Relaxed structures from a DFT study of a free-standing 1.02 nm thick (100) film of Al3Sc (Pm-3m); 5 atomic layers, both faces Al-terminated, with 6 N atoms/nm² adsorbed in an ordered layer on the top face

They can include metastable forms, forms that only their symmetry keeps from distorting, and reference structures, such as a clean host or a free molecule. Many lattices were held, and may come from another functional.

A film (8 Al, 1 N and 2 Sc atoms), relaxed in PBEsol:
11
Lattice="4.0866 0 0 0 4.0866 0 0 0 23.2" pbc="T T F"
Al 2.237 0.002 7.579
Al 0.194 2.045 7.579
Al 2.236 2.045 9.618
Sc 0.192 0.002 9.681
Al 2.234 0.002 11.693
Al 0.19 2.046 11.694
Sc 0.189 0.003 13.702
Al 2.233 2.046 13.829
Al 2.232 0.003 15.859
Al 0.189 2.046 15.859
N 2.232 2.047 16.296

A film (8 Al, 1 N and 2 Sc atoms), relaxed in PBEsol:
11
Lattice="4.0866 0 0 0 4.0866 0 0 0 23.2" pbc="T T F"
Al 2.048 0.099 7.556
Al 0.005 2.142 7.556
Sc 0.005 0.099 9.645
Al 2.048 2.142 9.601
Al 2.048 0.099 11.664
Al 0.005 2.142 11.664
Sc 0.005 0.099 13.714
Al 2.048 2.142 13.829
Al 2.048 0.099 15.843
Al 0.005 2.142 15.843
N 0.005 0.099 16.176

A film (8 Al, 1 N and 2 Sc atoms), relaxed in r2SCAN:
11
Lattice="4.0866 0 0 0 4.0866 0 0 0 23.2" pbc="T T F"
Al 2.048 0.099 7.523
Al 0.005 2.142 7.523
Sc 0.005 0.099 9.625
Al 2.048 2.142 9.575
Al 2.048 0.099 11.656
Al 0.005 2.142 11.656
Sc 0.005 0.099 13.728
Al 2.048 2.142 13.845
Al 2.048 0.099 15.884
Al 0.005 2.142 15.884
N 0.005 0.099 16.191
